Relaxed crystal structures

Li4Ni3Ti2O9 (C2/m), relaxed in r2SCAN:
{"group": "C2/m", "cell": {"a": 5.012, "b": 8.882, "c": 7.03, "beta": 90.8}, "sites": [["Ni", "2a", 0, 0, 0], ["Ni", "4g", 0, 0.3291, 0], ["Ti", "4i", 0.675, 0, 0.3343], ["Li", "8j", 0.6685, 0.3315, 0.334], ["O", "4i", 0.3536, 0, 0.166], ["O", "8j", 0.8308, 0.16, 0.1723], ["O", "2c", 0, 0, 0.5], ["O", "4h", 0, 0.354, 0.5]]}

Li2ZnNi2TiO6 (C2/m), relaxed in r2SCAN:
{"group": "C2/m", "cell": {"a": 5.153, "b": 8.792, "c": 5.035, "beta": 110.26}, "sites": [["Ti", "2a", 0, 0, 0], ["Li", "4g", 0, 0.3333, 0], ["Zn", "2d", 0, 0.5, 0.5], ["Ni", "4h", 0, 0.1706, 0.5], ["O", "4i", 0.7694, 0, 0.2414], ["O", "8j", 0.2378, 0.1602, 0.2458]]}

TiV2O3 (P-3m1), relaxed in r2SCAN:
{"group": "P-3m1", "cell": {"a": 3.131, "c": 6.958}, "sites": [["Ti", "1a", 0, 0, 0], ["V", "2d", "1/3", "2/3", 0.666], ["O", "2d", "1/3", "2/3", 0.1747], ["O", "1b", 0, 0, 0.5]]}

Li5Ni4AlTi2O12 (C2), relaxed in r2SCAN:
{"group": "C2", "cell": {"a": 4.986, "b": 8.84, "c": 9.485, "beta": 100.64}, "sites": [["Ni", "2a", 0, 0, 0], ["Ni", "2a", 0, 0.3293, 0], ["Ni", "2a", 0, 0.6699, 0], ["Ti", "4c", 0.7647, -0.0013, 0.2536], ["Li", "4c", 0.7556, 0.3344, 0.2511], ["Li", "4c", 0.7568, 0.6664, 0.2514], ["Al", "2b", 0, 0.5005, 0.5], ["Li", "2b", 0, 0.826, 0.5], ["Ni", "2b", 0, 0.1733, 0.5], ["O", "4c", 0.3942, -0.0004, 0.1255], ["O", "4c", 0.8724, 0.16, 0.1306], ["O", "4c", 0.8736, 0.8393, 0.1313], ["O", "4c", 0.1259, 0.0037, 0.3751], ["O", "4c", 0.6227, 0.1467, 0.3803], ["O", "4c", 0.6212, 0.8533, 0.3816]]}

Li5Ni4GaTi2O12 (C2), relaxed in r2SCAN:
{"group": "C2", "cell": {"a": 5.03, "b": 8.855, "c": 9.531, "beta": 100.57}, "sites": [["Ni", "2a", 0, 0, 0], ["Ni", "2a", 0, 0.3295, 0], ["Ni", "2a", 0, 0.6697, 0], ["Ti", "4c", 0.7634, -0.0015, 0.2504], ["Li", "4c", 0.7546, 0.3336, 0.2506], ["Li", "4c", 0.7556, 0.6671, 0.2509], ["Ga", "2b", 0, 0.5009, 0.5], ["Li", "2b", 0, 0.8275, 0.5], ["Ni", "2b", 0, 0.1731, 0.5], ["O", "4c", 0.3935, -0.0004, 0.1252], ["O", "4c", 0.8705, 0.1596, 0.1285], ["O", "4c", 0.8721, 0.8395, 0.1294], ["O", "4c", 0.1167, 0.0042, 0.372], ["O", "4c", 0.6278, 0.1511, 0.3762], ["O", "4c", 0.6246, 0.8488, 0.3773]]}

Zn2NiTi3O9 (P-3), relaxed in r2SCAN:
{"group": "P-3", "cell": {"a": 5.056, "c": 13.819}, "sites": [["Zn", "2c", 0, 0, 0.3593], ["Zn", "2d", "1/3", "2/3", 0.3048], ["Ni", "2d", "1/3", "2/3", 0.0161], ["Ti", "2c", 0, 0, 0.1427], ["Ti", "2d", "1/3", "2/3", 0.5208], ["Ti", "2d", "1/3", "2/3", 0.813], ["O", "6g", 0.3158, 0.0202, 0.2443], ["O", "6g", 0.9837, 0.3539, 0.5797], ["O", "6g", 0.6488, 0.6815, 0.9149]]}

Li5Ni4GaTi2O12 (C2), relaxed in r2SCAN:
{"group": "C2", "cell": {"a": 5.047, "b": 8.746, "c": 9.698, "beta": 99.74}, "sites": [["Ti", "2a", 0, 0, 0], ["Ni", "2a", 0, 0.3308, 0], ["Ni", "2a", 0, 0.6683, 0], ["Ni", "4c", 0.7391, -0.0006, 0.2519], ["Li", "4c", 0.7519, 0.3352, 0.2509], ["Li", "4c", 0.7562, 0.6661, 0.2511], ["Li", "2b", 0, 0.5003, 0.5], ["Ga", "2b", 0, 0.8324, 0.5], ["Ti", "2b", 0, 0.1686, 0.5], ["O", "4c", 0.364, -0.0005, 0.1206], ["O", "4c", 0.8754, 0.1574, 0.1191], ["O", "4c", 0.8758, 0.8417, 0.1193], ["O", "4c", 0.1025, 0.0019, 0.3825], ["O", "4c", 0.642, 0.1734, 0.3839], ["O", "4c", 0.6386, 0.8261, 0.3839]]}
